Relaxed structures: I4mm Pb2ZrTiO6(100) [perovskite (110)] on P-4m2 Si3Ge(110) [diamond structure (100)]

2 cells of Pb2ZrTiO6(100) on 3 of Si3Ge(110), with [010] along [001]; the film is strained by −1.0% and −3.3% in the plane and +2.0% along its normal. The learned potential PET-MAD placed the film on the substrate, for up to three pairs of terminations. DFT then relaxed up to 6 Å on each side of the interface, with the rest of the substrate held and the rest of the film rigid, and the same atoms of each slab alone.

The interface (27 Ge, 12 H, 84 O, 28 Pb, 81 Si, 14 Ti and 14 Zr atoms), relaxed in r2SCAN+rVV10:
260
Lattice="0 5.496 0 -16.4109 0 0 0 0 60.48" pbc="T T F"
H -13.23 0.549 7.23
H -7.76 0.549 7.23
H -2.289 0.549 7.23
H -11.511 2.248 7.224
H -6.041 2.248 7.224
H -0.571 2.248 7.224
Si -12.373 1.404 8.097
Si -6.902 1.404 8.097
Si -1.432 1.404 8.097
H -15.636 4.768 8.476
H -10.165 4.768 8.476
H -4.695 4.768 8.476
H -14.447 3.562 8.61
H -8.977 3.562 8.61
H -3.507 3.562 8.61
Ge -11.011 0.074 9.458
Ge -5.541 0.074 9.458
Ge -0.071 0.074 9.458
Si -13.635 2.713 9.516
Si -8.165 2.713 9.516
Si -2.695 2.713 9.516
Si -15.063 1.402 10.83
Si -9.592 1.402 10.83
Si -4.122 1.402 10.83
Si -12.285 4.102 10.831
Si -6.815 4.102 10.831
Si -1.345 4.102 10.831
Si -16.404 2.755 12.21
Si -10.934 2.755 12.21
Si -5.463 2.755 12.21
Ge -13.682 5.493 12.194
Ge -8.211 5.493 12.194
Ge -2.741 5.493 12.194
Si -12.312 1.408 13.565
Si -6.842 1.408 13.565
Si -1.372 1.408 13.565
Si -15.037 4.09 13.575
Si -9.567 4.09 13.575
Si -4.097 4.09 13.575
Ge -10.941 0 14.939
Ge -5.47 0 14.939
Ge 0 0 14.939
Si -13.676 2.748 14.939
Si -8.205 2.748 14.939
Si -2.735 2.748 14.939
Si -15.043 1.401 16.306
Si -9.573 1.401 16.306
Si -4.103 1.401 16.306
Si -12.308 4.095 16.306
Si -6.838 4.095 16.306
Si -1.368 4.095 16.306
Ge -13.676 0 17.674
Ge -8.205 0 17.674
Ge -2.735 0 17.674
Si -10.941 2.748 17.674
Si -5.47 2.748 17.674
Si 0 2.748 17.674
Si -12.308 1.401 19.041
Si -6.838 1.401 19.041
Si -1.368 1.401 19.041
Si -15.043 4.095 19.041
Si -9.573 4.095 19.041
Si -4.103 4.095 19.041
Ge -10.941 0 20.409
Ge -5.47 0 20.409
Ge 0 0 20.409
Si -13.676 2.748 20.409
Si -8.205 2.748 20.409
Si -2.735 2.748 20.409
Si -15.043 1.401 21.776
Si -9.573 1.401 21.776
Si -4.103 1.401 21.776
Si -12.308 4.095 21.776
Si -6.838 4.095 21.776
Si -1.368 4.095 21.776
Ge -13.676 0 23.144
Ge -8.205 0 23.144
Ge -2.735 0 23.144
Si -10.941 2.748 23.144
Si -5.47 2.748 23.144
Si 0 2.748 23.144
Si -12.308 1.401 24.512
Si -6.838 1.401 24.512
Si -1.368 1.401 24.512
Si -15.043 4.095 24.512
Si -9.573 4.095 24.512
Si -4.103 4.095 24.512
Ge -10.941 0 25.879
Ge -5.47 0 25.879
Ge 0 0 25.879
Si -13.676 2.748 25.879
Si -8.205 2.748 25.879
Si -2.735 2.748 25.879
Si -9.562 1.381 27.237
Si -4.119 1.44 27.213
Si -12.293 4.055 27.205
Si -15.026 1.386 27.313
Si -6.859 4.121 27.257
Si -1.367 4.09 27.285
Ge -2.747 0.081 28.572
Si -10.974 2.689 28.572
Si -5.444 2.808 28.589
Ge -13.612 5.39 28.624
Ge -8.229 0.014 28.66
Si -0.044 2.7 28.722
Si -6.812 1.488 29.932
Si -9.664 4.031 29.941
Si -12.229 1.297 30.019
Si -14.972 3.985 30.041
Si -4.075 4.2 29.952
Si -1.492 1.415 30.134
Si -8.296 2.73 31.24
Ge -5.363 0.188 31.292
Si -13.946 2.213 31.274
Si -2.515 3.148 31.372
Ge -11.245 5.079 31.416
Si -1.23 5.202 31.854
Ge -15.169 0.056 31.951
Si -7.043 4.383 32.325
Si -13.201 4.078 32.51
O -10.463 5.342 33.075
O -2.072 0.1 33.245
Pb -4.19 1.767 33.315
O -6.389 3.297 33.45
Pb -8.48 1.189 33.563
O -14.941 2.589 33.922
O -12.744 4.124 34.131
Pb -12.926 1.558 34.706
Pb -0.439 1.484 34.93
Ti -14.948 4.087 34.931
Zr -10.455 4.287 34.881
Zr -2.662 4.353 34.907
O -4.581 4.487 34.891
O -8.533 4.071 35.144
Ti -6.52 4.238 35.096
O -0.346 4.21 35.058
O -14.601 0.38 35.846
O -6.603 0.351 35.989
O -10.995 2.772 36.123
O -2.368 0.183 36.342
O -2.446 2.918 36.332
O -10.766 0.047 36.363
O -14.371 3.149 36.4
O -6.371 3.169 36.53
O -0.341 1.638 37.464
Zr -6.686 1.448 37.615
Ti -10.746 1.496 37.616
Zr -14.765 1.477 37.684
Ti -2.625 1.516 37.658
O -8.7 1.718 37.685
Pb -0.677 4.159 37.738
O -12.615 1.517 37.823
O -4.429 1.569 37.827
Pb -12.708 4.141 37.849
Pb -8.737 4.118 37.754
Pb -4.664 4.123 37.865
O -10.625 3.04 38.923
O -2.267 0.246 39.123
O -2.28 2.904 39.051
O -14.639 0.161 39.213
O -6.434 0.161 39.213
O -10.53 0.328 39.189
O -14.643 2.982 39.152
O -6.437 2.982 39.152
Pb -13.041 1.371 40.582
Pb -8.904 1.398 40.586
Pb -4.835 1.371 40.582
Pb -0.698 1.398 40.586
Ti -14.894 4.217 40.581
Zr -10.794 4.23 40.581
Ti -6.689 4.217 40.581
Zr -2.588 4.23 40.581
O -12.753 4.357 40.582
O -8.523 4.361 40.581
O -4.547 4.357 40.582
O -0.318 4.361 40.581
O -14.638 0.164 41.946
O -6.432 0.164 41.946
O -10.54 0.234 42.05
O -2.334 0.234 42.05
O -14.645 2.982 42.011
O -6.439 2.982 42.011
O -10.537 2.909 42.11
O -2.331 2.909 42.11
Zr -14.897 1.482 43.479
Ti -10.791 1.469 43.479
Zr -6.691 1.482 43.479
Ti -2.586 1.469 43.479
O -12.626 1.613 43.479
O -8.65 1.609 43.479
O -4.42 1.613 43.479
O -0.444 1.609 43.479
Pb -13.006 4.146 43.483
Pb -8.938 4.119 43.48
Pb -4.801 4.146 43.483
Pb -0.733 4.119 43.48
O -10.535 2.912 44.844
O -2.33 2.912 44.844
O -10.542 0.234 44.909
O -2.337 0.234 44.909
O -14.643 2.982 44.948
O -6.437 2.982 44.948
O -14.639 0.161 45.008
O -6.434 0.161 45.008
Pb -13.041 1.371 46.378
Pb -8.904 1.398 46.381
Pb -4.835 1.371 46.378
Pb -0.698 1.398 46.381
Ti -14.894 4.217 46.376
Zr -10.794 4.23 46.376
Ti -6.689 4.217 46.376
Zr -2.588 4.23 46.376
O -12.753 4.357 46.377
O -8.523 4.361 46.376
O -4.547 4.357 46.377
O -0.318 4.361 46.376
O -14.638 0.164 47.742
O -6.432 0.164 47.742
O -10.54 0.234 47.845
O -2.334 0.234 47.845
O -14.645 2.982 47.806
O -6.439 2.982 47.806
O -10.537 2.909 47.906
O -2.331 2.909 47.906
Pb -12.911 4.309 49.108
Pb -4.706 4.309 49.108
Pb -8.944 4.171 49.236
Pb -0.739 4.171 49.236
O -12.639 1.41 49.258
O -4.433 1.41 49.258
Zr -14.861 1.543 49.319
Ti -10.793 1.456 49.339
Zr -6.656 1.543 49.319
Ti -2.587 1.456 49.339
O -8.636 1.654 49.349
O -0.43 1.654 49.349
O -14.74 5.298 50.443
O -6.534 5.298 50.443
O -10.732 3.037 50.466
O -2.526 3.037 50.466
O -10.56 0.303 50.803
O -2.355 0.303 50.803
O -14.601 2.579 51.109
O -6.395 2.579 51.109
Ti -14.864 4.393 52.002
Ti -6.658 4.393 52.002
Zr -10.783 4.026 52.14
O -8.547 4.048 52.101
Zr -2.578 4.026 52.14
O -0.342 4.048 52.101
Pb -8.727 1.547 52.233
Pb -0.522 1.547 52.233
O -12.784 4.315 52.233
O -4.579 4.315 52.233
Pb -12.967 1.376 52.419
Pb -4.761 1.376 52.419
O -14.84 0.235 53.188
O -6.635 0.235 53.188
O -10.617 2.445 53.251
O -2.412 2.445 53.251

The strained slab of I4mm Pb2ZrTiO6(100) [perovskite (110)] alone (84 O, 28 Pb, 14 Ti and 14 Zr atoms), relaxed in r2SCAN+rVV10:
140
Lattice="0 5.496 0 -16.4109 0 0 0 0 33.6" pbc="T T F"
O -14.965 3.186 6.991
O -6.759 3.186 6.991
O -10.779 0.583 7.32
O -2.574 0.582 7.32
Pb -13.184 1.743 7.363
Pb -4.979 1.743 7.363
Pb -8.826 1.494 8.133
Pb -0.621 1.494 8.133
O -12.723 3.829 8.234
O -4.517 3.829 8.234
Ti -14.91 4.231 8.402
Ti -6.705 4.231 8.402
Zr -10.808 4.439 8.377
Zr -2.602 4.439 8.377
O -8.602 4.595 8.446
O -0.397 4.595 8.446
O -14.436 0.54 9.073
O -6.23 0.54 9.073
O -10.403 2.611 9.548
O -2.197 2.611 9.548
O -14.85 3.238 9.913
O -6.645 3.238 9.914
O -10.825 5.338 10.095
O -2.619 5.338 10.095
O -8.566 1.275 10.938
O -0.36 1.275 10.938
Zr -14.788 1.442 10.984
Zr -6.583 1.442 10.984
Ti -10.763 1.507 11.05
Ti -2.558 1.507 11.05
O -12.609 1.659 11.118
O -4.403 1.659 11.118
Pb -8.829 4.244 11.147
Pb -0.624 4.244 11.147
Pb -12.872 4.108 11.264
Pb -4.667 4.108 11.264
O -10.528 2.935 12.356
O -2.322 2.935 12.355
O -14.624 2.933 12.535
O -6.419 2.933 12.535
O -14.621 0.112 12.595
O -6.416 0.112 12.595
O -10.518 0.296 12.639
O -2.313 0.296 12.639
Pb -13.022 1.322 13.965
Pb -8.885 1.349 13.968
Pb -4.817 1.322 13.965
Pb -0.68 1.349 13.968
Ti -14.876 4.168 13.964
Zr -10.776 4.181 13.963
Ti -6.67 4.168 13.964
Zr -2.57 4.181 13.963
O -12.735 4.308 13.964
O -8.505 4.312 13.963
O -4.529 4.308 13.964
O -0.299 4.312 13.963
O -14.62 0.116 15.329
O -6.414 0.116 15.329
O -10.522 0.185 15.432
O -2.316 0.185 15.432
O -14.627 2.933 15.394
O -6.421 2.933 15.394
O -10.518 2.86 15.493
O -2.313 2.86 15.493
Zr -14.879 1.433 16.861
Ti -10.773 1.42 16.861
Zr -6.673 1.433 16.861
Ti -2.568 1.42 16.861
O -12.608 1.564 16.861
O -8.632 1.56 16.862
O -4.402 1.564 16.861
O -0.426 1.56 16.862
Pb -12.988 4.097 16.866
Pb -8.92 4.07 16.863
Pb -4.783 4.097 16.866
Pb -0.714 4.07 16.863
O -10.517 2.864 18.227
O -2.312 2.864 18.227
O -10.524 0.185 18.291
O -2.319 0.185 18.291
O -14.624 2.933 18.33
O -6.419 2.933 18.33
O -14.621 0.112 18.39
O -6.416 0.112 18.39
Pb -13.022 1.322 19.76
Pb -8.885 1.349 19.763
Pb -4.817 1.322 19.76
Pb -0.68 1.349 19.763
Ti -14.876 4.168 19.759
Zr -10.776 4.181 19.759
Ti -6.67 4.168 19.759
Zr -2.57 4.181 19.759
O -12.735 4.308 19.759
O -8.505 4.312 19.759
O -4.529 4.308 19.759
O -0.299 4.312 19.759
O -14.62 0.116 21.124
O -6.414 0.116 21.124
O -10.522 0.185 21.228
O -2.316 0.185 21.228
O -14.627 2.933 21.189
O -6.421 2.933 21.189
O -10.518 2.86 21.288
O -2.313 2.86 21.288
Pb -12.893 4.26 22.49
Pb -4.688 4.26 22.49
O -12.621 1.361 22.64
O -4.415 1.361 22.64
Pb -8.926 4.122 22.619
Pb -0.721 4.122 22.619
Ti -10.775 1.408 22.722
Ti -2.569 1.408 22.722
Zr -14.843 1.494 22.701
Zr -6.638 1.494 22.701
O -8.618 1.605 22.731
O -0.412 1.605 22.731
O -10.713 2.988 23.848
O -2.508 2.988 23.848
O -14.721 5.249 23.825
O -6.516 5.249 23.825
O -10.542 0.255 24.185
O -2.337 0.255 24.185
O -14.583 2.53 24.491
O -6.377 2.53 24.491
Ti -14.845 4.344 25.384
Ti -6.64 4.344 25.384
Zr -10.765 3.978 25.523
O -8.529 3.999 25.484
Zr -2.56 3.978 25.523
O -0.324 3.999 25.484
Pb -8.709 1.498 25.616
Pb -0.504 1.498 25.616
O -12.766 4.266 25.615
O -4.56 4.266 25.615
Pb -12.948 1.327 25.802
Pb -4.743 1.327 25.802
O -14.822 0.186 26.57
O -6.617 0.186 26.57
O -10.599 2.396 26.633
O -2.394 2.396 26.633
